Relaxed structures from a DFT study of the coincidence interface of W(001) with TiN(001)

They can include metastable forms and reference structures, such as a clean host or a free molecule. Learned potentials proposed many of the starting structures, and made any amorphous part.

A slab (N36Ti36W38), relaxed in r2SCAN with the first 18 atoms held:
110
Lattice="6.3378 6.3378 0 -6.3378 6.3378 0 0 0 28.084" pbc="T T F"
N 0.002 0.009 22.084
N -2.111 2.121 22.084
Ti 0.002 2.121 22.084
N 2.114 2.121 22.084
N -4.224 4.234 22.084
Ti -2.111 4.234 22.084
N 0.002 4.234 22.084
Ti 2.114 4.234 22.084
N 4.227 4.234 22.084
Ti -4.224 6.346 22.084
N -2.111 6.346 22.084
Ti 0.002 6.346 22.084
N 2.114 6.346 22.084
Ti 4.227 6.346 22.084
Ti -2.111 8.459 22.084
N 0.002 8.459 22.084
Ti 2.114 8.459 22.084
Ti 0.002 10.572 22.084
W 2.473 4.019 7.548
W -0.357 10.786 7.548
W -0.701 0.861 7.553
W -3.914 4.076 7.559
W -0.308 4.392 7.559
W -0.726 7.228 7.562
W -3.522 7.607 7.553
W 2.841 7.578 7.562
W -2.087 2.682 9
W -2.135 5.786 9
W 1.085 5.845 9.035
W 1.031 8.961 9.035
W 1.037 2.625 9.057
W -5.26 5.842 9.057
W 4.202 5.8 9.059
W -2.087 9.005 9.059
W -0.542 1.065 10.636
W -3.711 4.228 10.64
W -0.511 4.239 10.64
W 2.629 4.221 10.601
W -3.68 7.402 10.636
W -0.538 7.373 10.635
W 2.653 7.432 10.635
W -0.514 10.585 10.601
W -2.112 2.68 12.142
W -2.11 5.788 12.142
W 1.066 5.796 12.242
W 4.223 5.837 12.228
W -2.108 8.968 12.228
W 1.049 9.009 12.242
W 1.059 2.667 12.254
W -5.281 5.801 12.254
W -0.575 1.256 13.712
W 2.617 4.228 13.67
W -3.647 7.212 13.712
W -0.558 7.195 13.712
W 2.674 7.611 13.712
W -0.502 10.577 13.67
Ti -4.17 4.234 15.647
Ti -0.052 4.233 15.647
N -0.063 2.07 15.709
N 2.124 4.234 15.747
N -4.159 6.397 15.709
N -0.061 6.394 15.709
N 2.177 8.411 15.709
N -0.008 10.572 15.747
Ti -2.111 2.19 15.834
Ti 2.019 2.199 15.833
N -2.111 4.234 15.804
Ti -6.241 6.269 15.833
Ti -2.111 6.278 15.834
Ti 2.024 6.27 15.83
Ti 0.092 8.535 15.83
Ti 4.227 4.234 15.921
N 4.228 6.328 15.921
N -2.113 8.478 15.921
N -4.214 4.234 17.812
N -0.008 4.234 17.812
N -2.112 2.129 17.905
Ti -0.019 2.115 17.858
N 2.102 2.119 17.907
Ti -2.111 4.234 17.925
Ti 2.093 4.234 17.889
N 4.227 4.234 17.94
N -6.324 6.349 17.907
N -2.111 6.339 17.905
N 2.103 6.349 17.904
Ti -4.203 6.353 17.858
Ti -0.018 6.353 17.857
Ti 4.227 6.374 17.894
Ti -2.112 8.431 17.894
N 0.013 8.457 17.904
Ti 2.133 8.453 17.857
Ti 0.022 10.572 17.889
Ti 0.007 0.009 20.012
Ti -2.111 2.122 20.009
N 0 2.123 20.041
Ti 2.108 2.121 20.012
Ti -4.222 4.234 20.011
Ti -0.001 4.234 20.011
N 2.11 4.234 20.046
Ti 4.227 4.234 20.017
N -4.222 6.345 20.041
Ti -2.111 6.345 20.009
N 0 6.345 20.041
Ti 2.108 6.346 20.011
Ti 0.007 8.459 20.011
N 2.116 8.46 20.041
N 0.006 10.571 20.046
N -2.111 4.234 20.056
N 4.227 6.347 20.069
N -2.111 8.458 20.069

A slab (N36Ti36W39), relaxed in r2SCAN with the first 18 atoms held:
111
Lattice="6.3378 6.3378 0 -6.3378 6.3378 0 0 0 28.084" pbc="T T F"
Ti -0.002 2.109 22.084
Ti -2.114 4.222 22.084
N -0.002 4.222 22.084
Ti 2.111 4.222 22.084
Ti -4.227 6.334 22.084
N -2.114 6.334 22.084
Ti -0.002 6.334 22.084
N 2.111 6.334 22.084
Ti 4.224 6.334 22.084
N -4.227 8.447 22.084
Ti -2.114 8.447 22.084
N -0.002 8.447 22.084
Ti 2.111 8.447 22.084
N 4.224 8.447 22.084
N -2.114 10.559 22.084
Ti -0.002 10.559 22.084
N 2.111 10.559 22.084
N -0.002 12.672 22.084
W -0.207 1.017 7.459
W 0.192 3.841 7.463
W -3.39 4.19 7.463
W 2.999 4.225 7.463
W -2.986 6.996 7.474
W 3.353 6.989 7.469
W -0.184 7.398 7.466
W 0.175 10.15 7.474
W 1.612 2.401 8.92
W -1.612 2.461 8.926
W -1.568 5.579 8.938
W -4.779 5.618 8.964
W 1.561 5.626 8.952
W 4.776 5.573 8.973
W 1.603 8.741 8.982
W -1.611 8.785 8.979
W -0.014 0.862 10.525
W -3.188 4.03 10.534
W 0.005 4.026 10.523
W 3.152 4.032 10.531
W -0.016 7.196 10.537
W 0.007 10.332 10.537
W -3.166 7.164 10.557
W 3.182 7.163 10.553
W -1.566 2.461 12.066
W 1.559 2.457 12.067
W -1.576 5.581 12.138
W -4.783 5.586 12.16
W 1.567 5.589 12.156
W 4.776 5.581 12.172
W -1.61 8.752 12.175
W 1.6 8.753 12.174
W -0.009 1.204 13.644
W -2.953 3.955 13.649
W 2.949 3.954 13.644
W -0.019 7.067 13.632
W 0.005 10.333 13.628
W -3.331 7.125 13.665
W 3.313 7.136 13.662
N 0 2.049 15.637
Ti -0.001 4.195 15.622
N -2.159 4.187 15.662
N 2.159 4.186 15.661
N -0.003 6.374 15.681
Ti -2.085 2.126 15.782
Ti 2.086 2.128 15.781
Ti -2.053 6.266 15.776
Ti 2.05 6.263 15.776
N -4.162 6.376 15.788
N 4.162 6.374 15.787
N 0.002 10.552 15.773
N -2.085 8.462 15.93
Ti 0.005 8.499 15.906
N 2.09 8.454 15.921
Ti -2.05 10.598 15.874
Ti 2.053 10.6 15.873
Ti 0.009 12.604 15.873
Ti -0.001 2.103 17.819
Ti -2.109 4.213 17.837
N 0 4.212 17.772
Ti 2.109 4.214 17.84
N 0.001 0.005 17.902
N -2.101 2.116 17.886
N 2.101 2.116 17.887
N -4.215 4.225 17.918
N 4.216 4.226 17.917
N -2.103 6.321 17.893
Ti -0.002 6.321 17.866
N 2.103 6.321 17.892
Ti -4.187 6.369 17.905
Ti 4.189 6.369 17.901
Ti -2.147 8.42 17.901
N 0.001 8.44 17.937
Ti 2.15 8.419 17.902
Ti 0.001 10.563 17.931
Ti -0.001 0.005 20.002
Ti -2.109 2.111 20.015
N -0.001 2.113 20.032
Ti 2.107 2.112 20.016
Ti -4.216 4.227 20.013
N -2.108 4.218 20.031
Ti -0.001 4.217 19.994
N 2.106 4.218 20.031
Ti 4.214 4.228 20.013
Ti -2.108 6.325 20.016
N -0.001 6.328 20.036
Ti 2.106 6.325 20.015
N 4.223 6.337 20.05
Ti 0 8.439 20.018
N -4.224 6.337 20.05
N -2.114 8.447 20.069
N 2.113 8.446 20.068
N -0.001 10.56 20.065

A slab (N36Ti36W40), relaxed in r2SCAN with the first 18 atoms held:
112
Lattice="6.3378 6.3378 0 -6.3378 6.3378 0 0 0 28.084" pbc="T T F"
Ti -0.003 2.109 22.084
N 2.11 2.109 22.084
Ti -2.116 4.221 22.084
N -0.003 4.221 22.084
Ti 2.11 4.221 22.084
N 4.222 4.221 22.084
Ti -4.228 6.334 22.084
N -2.116 6.334 22.084
Ti -0.003 6.334 22.084
N 2.11 6.334 22.084
Ti 4.222 6.334 22.084
N 6.335 6.334 22.084
Ti -2.116 8.446 22.084
N -0.003 8.446 22.084
Ti 2.11 8.446 22.084
N 4.222 8.446 22.084
Ti -0.003 10.559 22.084
N 2.11 10.559 22.084
W 0.171 0.875 7.285
W -2.974 4.016 7.276
W 3.343 4.047 7.285
W -0.19 4.408 7.292
W 0.202 7.192 7.276
W -3.357 7.575 7.294
W 2.982 7.574 7.272
W -0.206 10.762 7.26
W -4.717 5.79 8.726
W -1.572 8.935 8.726
W -1.557 2.61 8.763
W 1.562 2.656 8.779
W -1.61 5.828 8.776
W 1.609 5.775 8.763
W 4.719 5.837 8.765
W 1.565 8.991 8.756
W -0.018 1.063 10.35
W -3.131 4.176 10.346
W 3.155 4.236 10.35
W 0.042 7.349 10.346
W -0.01 10.566 10.279
W -0.011 4.229 10.385
W -3.178 7.396 10.414
W 3.156 7.4 10.356
W -4.85 5.702 11.745
W -1.484 9.069 11.745
W -1.537 2.679 11.937
W 1.539 5.755 11.937
W 4.743 5.813 11.975
W 1.598 8.958 11.977
W 1.598 2.62 12.058
W -1.598 5.816 12.058
W -0.069 1.256 13.533
W -2.96 4.144 13.533
W 2.962 4.287 13.533
W 0.075 7.178 13.533
W 3.178 7.377 13.469
W 0.004 10.551 13.52
W -4.093 6.466 14.004
W -2.248 8.311 14.004
Ti 0.001 4.218 14.725
N -0.035 2.119 15.565
N -2.104 4.187 15.565
N 2.099 4.253 15.565
N 0.032 6.322 15.565
N -0.002 10.558 15.75
Ti -2.089 2.135 15.751
Ti 1.996 2.223 15.788
Ti -1.998 6.216 15.784
Ti 2.083 6.307 15.751
N 4.206 6.35 15.828
N 2.12 8.436 15.842
Ti 0.051 8.516 15.88
Ti 2.04 10.505 15.88
Ti -2.044 10.615 15.879
Ti -0.059 12.6 15.879
N -4.238 6.323 15.95
N -2.105 8.456 15.95
N -0.012 0.017 17.918
N -2.11 2.113 17.871
N 2.093 2.125 17.885
Ti -0.009 2.154 17.873
N -4.207 4.212 17.92
Ti -2.07 4.215 17.876
N -0.003 4.221 17.9
Ti 2.064 4.227 17.873
N 4.201 4.231 17.918
Ti -4.215 6.347 17.913
N -2.098 6.317 17.884
Ti 0.003 6.288 17.876
N 2.105 6.328 17.871
Ti 4.192 6.364 17.917
Ti -2.128 8.434 17.913
N 0.006 8.425 17.92
Ti 2.14 8.416 17.916
Ti -0.003 10.559 17.927
N -0.003 2.114 20.039
Ti 2.107 2.111 20.002
Ti -4.221 4.22 20.008
N -2.11 4.22 20.039
Ti -0.003 4.221 20.023
N 2.104 4.221 20.039
Ti 4.215 4.223 20.007
Ti -2.112 6.33 20.001
N -0.002 6.328 20.039
Ti 2.108 6.332 19.997
Ti 6.333 6.341 20.007
Ti -0.002 8.439 20.008
Ti 4.224 8.448 19.997
N -4.226 6.335 20.062
N 4.219 6.337 20.063
N -2.117 8.445 20.062
N 2.113 8.443 20.064
N -0.003 10.559 20.064

A slab (N36Ti36W42), relaxed in r2SCAN with the first 18 atoms held:
114
Lattice="6.3378 6.3378 0 -6.3378 6.3378 0 0 0 28.084" pbc="T T F"
Ti -0.002 2.11 22.084
N 2.11 2.11 22.084
Ti -2.115 4.223 22.084
N -0.002 4.223 22.084
Ti 2.11 4.223 22.084
N 4.223 4.223 22.084
Ti -4.228 6.335 22.084
N -2.115 6.335 22.084
Ti -0.002 6.335 22.084
N 2.11 6.335 22.084
Ti 4.223 6.335 22.084
N 6.335 6.335 22.084
Ti -2.115 8.448 22.084
N -0.002 8.448 22.084
Ti 2.11 8.448 22.084
N 4.223 8.448 22.084
Ti -0.002 10.561 22.084
N 2.11 10.561 22.084
W -0.231 1.882 6.968
W -3.363 5.087 7.006
W 2.997 5.11 7.016
W 0.189 5.517 6.999
W -0.168 8.282 7.021
W -2.934 8.639 6.999
W 3.307 8.645 7.003
W 0.194 11.757 7.003
W -1.563 3.729 8.441
W 1.566 3.679 8.442
W -4.721 6.888 8.441
W -1.601 6.85 8.495
W 4.707 6.82 8.456
W 1.614 6.896 8.504
W 1.562 10.013 8.511
W -1.555 10.064 8.504
W -0.009 2.104 9.978
W -3.17 5.28 10.068
W 0.015 5.324 10.082
W 3.155 5.267 10.098
W -0.017 8.433 10.089
W -3.127 8.465 10.082
W 3.152 8.467 10.09
W 0.016 11.602 10.09
W -1.476 3.593 11.553
W 1.473 3.586 11.555
W -4.858 6.974 11.553
W 4.862 6.975 11.559
W -1.678 6.773 11.689
W 1.671 6.781 11.692
W -1.67 10.122 11.692
W 1.679 10.13 11.7
W 0 8.45 12.863
W 0 2.113 13.353
W 2.846 8.452 13.438
W 0.001 11.296 13.438
W -0.005 5.621 13.453
W -2.829 8.445 13.453
W -2.245 4.362 13.878
W 2.242 4.354 13.87
W -4.088 6.205 13.878
W 4.085 6.198 13.873
Ti 0 8.45 15.438
N -0.002 2.111 15.713
N -0.001 6.318 15.667
N -2.133 8.449 15.667
N 2.131 8.449 15.666
N -0.001 10.582 15.666
Ti -0.002 0.06 15.82
Ti -2.053 2.111 15.82
Ti 2.048 2.112 15.822
Ti -0.001 4.161 15.822
Ti -2.047 6.403 15.842
Ti 2.045 6.403 15.838
Ti -2.047 10.495 15.838
Ti 2.044 10.495 15.838
N -2.117 4.226 15.885
N 2.113 4.225 15.881
N -4.224 6.334 15.885
N 4.222 6.334 15.88
Ti -2.106 4.215 17.903
N -0.002 4.237 17.908
Ti 2.102 4.214 17.9
N 4.223 4.225 17.891
Ti -4.236 6.345 17.903
N -2.115 6.335 17.893
N 2.112 6.335 17.891
Ti 4.231 6.344 17.901
Ti -0.001 6.363 17.907
N -4.214 8.448 17.908
Ti -2.087 8.449 17.907
N -0.002 8.449 17.851
Ti 2.083 8.449 17.908
N 4.21 8.448 17.907
Ti -0.002 10.534 17.908
N 2.112 10.562 17.891
N -0.002 12.66 17.907
Ti -0.002 2.111 17.954
Ti 2.111 2.11 20.019
Ti -0.002 4.223 20.019
Ti -2.108 6.343 19.995
N -0.002 6.336 20.049
Ti 2.104 6.342 19.995
Ti 6.335 6.336 20.02
N -2.114 8.448 20.049
Ti -0.002 8.448 20.026
N 2.11 8.448 20.049
Ti 4.223 8.448 20.02
Ti -2.108 10.555 19.995
N -0.002 10.56 20.049
Ti 2.104 10.554 19.995
N -0.002 2.11 20.059
N -2.119 4.227 20.06
N 2.115 4.228 20.06
N -4.223 6.331 20.06
N 4.218 6.331 20.059

A slab (N36Ti36W42), relaxed in r2SCAN with the first 18 atoms held:
114
Lattice="6.3378 6.3378 0 -6.3378 6.3378 0 0 0 28.084" pbc="T T F"
Ti -0.003 2.11 22.084
N 2.11 2.11 22.084
Ti -2.115 4.223 22.084
N -0.003 4.223 22.084
Ti 2.11 4.223 22.084
N 4.222 4.223 22.084
Ti -4.228 6.336 22.084
N -2.115 6.336 22.084
Ti -0.003 6.336 22.084
N 2.11 6.336 22.084
Ti 4.222 6.336 22.084
N 6.335 6.336 22.084
Ti -2.115 8.448 22.084
N -0.003 8.448 22.084
Ti 2.11 8.448 22.084
N 4.222 8.448 22.084
Ti -0.003 10.561 22.084
N 2.11 10.561 22.084
W 2.392 2.393 6.85
W 5.612 5.613 6.838
W 2.831 6.042 6.823
W -0.296 9.169 6.823
W -0.419 2.791 6.924
W -0.781 5.557 6.918
W -3.548 5.919 6.924
W 2.463 8.801 6.883
W 4.166 4.166 8.25
W 1.037 4.219 8.345
W 1.004 7.342 8.327
W -2.119 7.376 8.345
W 4.233 7.43 8.349
W 1.092 10.571 8.349
W 1.002 1.003 8.365
W -2.155 4.183 8.499
W 2.626 2.627 9.844
W 5.728 5.729 9.839
W 2.662 5.772 9.826
W -0.566 9 9.826
W -0.502 2.59 10.04
W -3.748 5.837 10.04
W -0.525 5.814 10.026
W 2.545 8.883 10.025
W 0.968 4.207 11.424
W -2.132 7.306 11.424
W 4.199 7.47 11.429
W 1.131 10.538 11.429
W 4.214 4.214 11.621
W -2.125 4.213 11.726
W 0.084 0.084 12.416
W 1.965 1.965 12.439
W 1.985 6.447 12.421
W 0.109 8.324 12.421
W -0.49 2.582 13.433
W -3.757 5.848 13.433
W -0.494 5.844 13.419
W 2.585 8.923 13.434
W 2.169 4.217 13.875
W 4.212 6.276 13.879
W -2.122 8.507 13.875
W -0.062 10.55 13.879
Ti 0.044 0.045 15.67
N -0.044 2.148 15.678
Ti 2.065 2.065 15.68
N -4.19 6.295 15.678
N -0.044 6.294 15.674
Ti 2.061 6.382 15.678
Ti 0.044 8.4 15.678
N 2.148 8.487 15.68
Ti -2.117 2.157 15.799
Ti -4.181 4.222 15.799
Ti -0.052 4.223 15.797
Ti -2.116 6.286 15.797
N 2.082 4.222 15.891
Ti 4.221 4.222 15.862
N 4.222 6.36 15.894
N -2.116 8.42 15.891
N 0.022 10.561 15.894
N -2.116 4.222 15.966
N 0.005 0.006 17.862
Ti 0 2.106 17.899
N 2.102 2.102 17.864
N -0.005 4.223 17.896
Ti 2.104 4.223 17.874
N 4.222 4.222 17.932
Ti -4.232 6.338 17.899
N -2.116 6.334 17.896
Ti 0 6.338 17.9
N 2.101 6.343 17.864
Ti 4.223 6.339 17.875
Ti -2.116 8.443 17.874
N 0.004 8.44 17.864
Ti 2.106 8.444 17.898
N 4.222 8.449 17.897
Ti 0.001 10.561 17.875
N 2.11 10.561 17.897
Ti -2.115 4.223 17.967
Ti 0.001 0.001 20.016
N -0.002 2.109 20.043
Ti 2.107 2.107 20.015
Ti -0.001 4.222 20.016
Ti 4.222 4.223 20.017
N -4.229 6.337 20.043
Ti -2.116 6.338 20.016
N -0.002 6.337 20.044
Ti 2.107 6.339 20.015
Ti 0 8.445 20.015
N 2.108 8.447 20.043
Ti 4.222 8.446 20.017
Ti 2.107 10.56 20.017
N -2.115 4.223 20.08
N 2.109 4.223 20.05
N 4.223 6.337 20.051
N -2.115 8.447 20.05
N -0.002 10.561 20.051

A periodic cell (N36Ti36W71), relaxed in r2SCAN with the first 26 atoms held:
143
Lattice="6.3378 6.3378 0 -6.3378 6.3378 0 -0.3245 -0.1591 23.2528" pbc="T T T"
W -0.194 0.832 0.899
W -3.44 4.145 0.902
W -0.171 4.144 0.898
W 2.92 7.167 0.904
W -3.355 7.488 0.944
W -0.25 7.497 0.931
W 3.174 4.066 1.023
W -0.46 10.424 1.037
N -2.118 2.062 21.792
N -2.118 6.2 21.833
Ti -2.116 4.141 21.887
Ti 2.026 4.206 21.892
Ti -4.272 6.193 21.926
Ti 0.036 6.19 21.925
Ti 0.068 10.536 21.918
Ti 0.069 2.067 21.973
N -4.201 4.13 22.015
N -0.036 4.132 21.994
N -6.37 6.316 22.023
N 2.133 6.314 22.025
N -0.04 8.288 22.041
Ti 2.041 8.398 21.959
Ti 4.22 6.175 22.053
N -4.193 8.297 22.055
Ti -2.116 8.388 22.059
N -2.119 10.441 22.281
W -1.807 2.544 2.39
W 1.345 2.554 2.435
W -4.965 5.711 2.424
W -1.805 5.723 2.394
W 1.351 5.71 2.419
W 1.379 8.894 2.437
W 4.528 5.749 2.51
W -1.806 8.863 2.573
W -3.381 4.135 4.044
W -0.232 4.135 4.044
W -0.218 0.974 4.053
W 2.933 4.139 4.077
W -3.4 7.287 4.064
W -0.211 7.289 4.06
W 2.942 7.314 4.055
W -0.209 10.478 4.08
W 1.356 2.547 5.626
W -1.807 2.554 5.606
W -4.972 5.719 5.631
W -1.807 5.713 5.61
W 1.36 5.721 5.626
W 4.531 5.727 5.647
W 1.369 8.887 5.63
W -1.806 8.884 5.661
W -0.223 0.965 7.211
W -3.39 4.134 7.207
W -0.219 4.134 7.213
W 2.949 4.134 7.217
W -3.392 7.301 7.222
W -0.221 7.303 7.213
W 2.947 7.305 7.219
W -0.221 10.473 7.219
W -1.804 2.547 8.778
W 1.368 2.547 8.793
W -4.978 5.719 8.808
W -1.804 5.721 8.778
W 1.369 5.722 8.793
W 4.529 5.718 8.821
W -1.81 8.888 8.825
W 1.359 8.887 8.808
W -0.217 0.964 10.367
W -3.387 4.134 10.359
W -0.206 4.134 10.37
W 2.948 4.134 10.37
W -3.395 7.3 10.392
W -0.217 7.304 10.368
W 2.943 7.306 10.392
W -0.23 10.471 10.365
W -1.78 2.57 11.92
W -1.781 5.698 11.919
W 1.349 2.558 11.99
W -4.989 5.695 12.002
W 1.349 5.71 11.99
W 4.52 5.73 12.017
W -1.818 8.875 12.018
W 1.35 8.912 12.002
W -0.283 1.163 13.482
W -3.066 4.134 13.472
W 2.832 4.134 13.468
W -0.284 7.102 13.482
W -3.44 7.161 13.497
W 2.899 7.445 13.498
W -0.222 10.473 13.457
N -2.184 4.133 15.449
N -0.044 1.971 15.484
Ti -0.028 4.133 15.498
N 2.144 4.132 15.527
N -0.045 6.295 15.488
Ti -2.099 2.061 15.603
Ti -2.1 6.206 15.607
Ti 2.031 6.178 15.619
N -4.187 6.316 15.601
N 2.15 8.289 15.599
Ti -4.307 8.423 15.616
N -0.017 10.469 15.618
Ti -4.31 4.131 15.722
Ti -6.303 6.176 15.722
Ti 0.035 8.425 15.72
Ti -2.066 10.469 15.738
N 4.237 6.212 15.753
N -2.101 8.391 15.76
Ti -2.131 4.133 17.644
N -0.013 4.133 17.61
N -2.113 2.032 17.707
Ti -0.011 2.018 17.659
N -4.228 4.133 17.744
Ti 2.109 4.131 17.724
N -2.114 6.232 17.712
Ti -0.015 6.248 17.671
N 2.095 6.238 17.746
Ti -4.195 6.282 17.717
Ti 4.188 6.285 17.714
Ti -2.149 8.322 17.721
Ti 2.143 8.323 17.708
N -6.344 6.256 17.774
N -4.243 8.367 17.75
N -0.006 8.351 17.776
N -2.124 10.471 17.802
Ti -0.015 10.469 17.787
N 0.006 2.027 19.831
Ti -4.214 4.12 19.827
N -2.114 4.134 19.798
Ti -0.024 4.12 19.793
N 2.104 4.133 19.839
N -0.004 6.243 19.82
N -4.231 6.252 19.839
N 2.098 8.356 19.847
Ti -2.109 1.987 19.884
N 4.22 6.228 19.894
Ti -6.372 6.282 19.883
Ti -2.113 6.293 19.873
Ti 2.13 6.269 19.888
Ti -0.042 8.344 19.899
Ti -4.202 8.361 19.91
N -2.119 8.377 19.905
Ti -2.123 10.46 19.935
N -0.01 10.472 19.876

A periodic cell (N36Ti36W70), relaxed in r2SCAN with the first 26 atoms held:
142
Lattice="6.3378 6.3378 0 -6.3378 6.3378 0 -0.3245 -0.1591 23.2528" pbc="T T T"
W -0.194 0.832 0.899
W -3.44 4.145 0.902
W -0.171 4.144 0.898
W 2.92 7.167 0.904
W -3.355 7.488 0.944
W -0.25 7.497 0.931
W 3.174 4.066 1.023
W -0.46 10.424 1.037
N -2.118 2.062 21.792
N -2.118 6.2 21.833
Ti -2.116 4.141 21.887
Ti 2.026 4.206 21.892
Ti -4.272 6.193 21.926
Ti 0.036 6.19 21.925
Ti 0.068 10.536 21.918
Ti 0.069 2.067 21.973
N -4.201 4.13 22.015
N -0.036 4.132 21.994
N -6.37 6.316 22.023
N 2.133 6.314 22.025
N -0.04 8.288 22.041
Ti 2.041 8.398 21.959
Ti 4.22 6.175 22.053
N -4.193 8.297 22.055
Ti -2.116 8.388 22.059
N -2.119 10.441 22.281
W -1.83 2.543 2.407
W 1.324 2.553 2.444
W -4.988 5.71 2.436
W -1.828 5.725 2.41
W 1.329 5.714 2.429
W 1.356 8.895 2.45
W 4.506 5.748 2.52
W -1.827 8.865 2.584
W -0.259 0.977 4.072
W -3.422 4.136 4.062
W -0.274 4.135 4.058
W 2.891 4.139 4.09
W -3.441 7.288 4.078
W -0.253 7.287 4.08
W 2.901 7.313 4.07
W -0.251 10.478 4.095
W -1.864 2.555 5.631
W -1.864 5.713 5.636
W 1.297 2.549 5.651
W -5.032 5.721 5.653
W 1.301 5.72 5.651
W 4.472 5.728 5.668
W -1.866 8.884 5.683
W 1.31 8.886 5.652
W -0.299 0.969 7.245
W -3.47 4.134 7.243
W -0.297 4.134 7.241
W 2.871 4.134 7.239
W -3.47 7.301 7.247
W -0.298 7.3 7.247
W 2.87 7.305 7.245
W -0.301 10.473 7.24
W 1.273 2.546 8.838
W -1.903 2.553 8.817
W -5.078 5.722 8.837
W -1.902 5.716 8.818
W 1.273 5.723 8.838
W 4.436 5.722 8.846
W -1.902 8.884 8.85
W 1.26 8.885 8.837
W -0.336 0.983 10.424
W -3.513 4.134 10.419
W -0.331 4.134 10.416
W 2.838 4.134 10.382
W -3.503 7.283 10.422
W -0.336 7.286 10.424
W 2.835 7.324 10.422
W -0.338 10.472 10.38
W -1.944 2.638 12.007
W 1.23 2.575 12.05
W -1.945 5.629 12.007
W -5.113 5.689 12.047
W 1.23 5.693 12.049
W 4.395 5.749 12.014
W -1.942 8.857 12.016
W 1.225 8.918 12.047
W -0.356 10.471 13.443
W -0.424 1.183 13.511
W 2.76 4.134 13.452
W -3.514 7.114 13.521
W -0.423 7.084 13.51
W 2.825 7.491 13.522
Ti -0.006 4.133 14.782
Ti -4.111 4.134 14.937
N -0.001 2.013 15.483
N 2.117 4.132 15.523
N -4.096 6.262 15.49
N -0.002 6.255 15.485
N 2.242 8.343 15.487
N 0.1 10.47 15.55
Ti -2.042 2.12 15.615
N -2.043 4.133 15.557
Ti -2.042 6.148 15.619
Ti 2.049 6.148 15.627
Ti -6.171 6.152 15.638
Ti 0.167 8.449 15.637
Ti -4.288 8.454 15.626
N 4.27 6.21 15.719
N -2.068 8.393 15.727
Ti -2.042 10.47 15.685
N -2.076 2.029 17.698
Ti 0.02 2.048 17.655
N -4.18 4.134 17.705
Ti -2.073 4.133 17.681
N 0.027 4.134 17.734
Ti 2.108 4.132 17.734
Ti -4.165 6.219 17.664
N -2.077 6.236 17.704
Ti 0.018 6.217 17.666
N -6.298 6.258 17.734
N 2.142 6.256 17.728
Ti 4.256 6.278 17.661
Ti -2.082 8.33 17.668
N 0.04 8.35 17.736
N -4.197 8.351 17.732
Ti 2.173 8.384 17.652
Ti 0.071 10.47 17.738
N -2.082 10.471 17.766
N 0.026 2.024 19.828
Ti -4.203 4.119 19.849
N -2.098 4.133 19.81
Ti 0.002 4.118 19.843
N 2.13 4.134 19.839
N -4.212 6.244 19.814
N 0.016 6.245 19.815
Ti 2.15 6.28 19.849
N 2.117 8.363 19.823
N 0.013 10.471 19.849
Ti -2.097 1.983 19.871
N 4.24 6.225 19.879
Ti -6.345 6.278 19.854
Ti -2.1 6.296 19.854
Ti -4.184 8.347 19.87
Ti -0.014 8.347 19.868
N -2.099 8.379 19.89
Ti -2.096 10.461 19.886
